Relaxed structures: P63/mmc NbSe2(0001) on F-43m SiC(110)

5 cells of NbSe2(0001) on 4 of SiC(110), with [1-100] along [1-10]; the film is strained by +2.5% and +0.4% in the plane and −1.0% along its normal. The learned potential PET-MAD placed the film on the substrate, for up to three pairs of terminations. DFT then relaxed up to 6 Å on each side of the interface, with the rest of the substrate held and the rest of the film rigid, and the same atoms of each slab alone.

The strained slab of P63/mmc NbSe2(0001) alone (10 Nb and 20 Se atoms), relaxed in r2SCAN+rVV10:
30
Lattice="-6.1523 0 0 -3.0762 -8.7007 0 0 0 23.04" pbc="T T F"
Se -3.128 -7.422 6.721
Se -6.204 -5.682 6.721
Se -3.128 -3.941 6.721
Se -6.204 -2.201 6.721
Se -3.128 -0.461 6.721
Nb -5.17 -7.426 8.378
Nb -2.093 -5.686 8.378
Nb -5.17 -3.946 8.378
Nb -2.093 -2.206 8.378
Nb -5.169 -0.466 8.378
Se -3.128 -7.426 10.015
Se -6.204 -5.686 10.015
Se -3.128 -3.946 10.015
Se -6.204 -2.205 10.015
Se -3.128 -0.465 10.015
Se -7.221 -7.42 12.983
Se -4.144 -5.68 12.983
Se -7.221 -3.94 12.983
Se -4.144 -2.2 12.983
Se -1.068 -0.46 12.983
Nb -5.178 -7.421 14.613
Nb -2.102 -5.681 14.613
Nb -5.178 -3.941 14.613
Nb -2.102 -2.201 14.613
Nb -5.178 -0.461 14.613
Se -7.222 -7.422 16.263
Se -4.146 -5.682 16.263
Se -7.222 -3.941 16.263
Se -4.146 -2.201 16.263
Se -1.07 -0.461 16.263
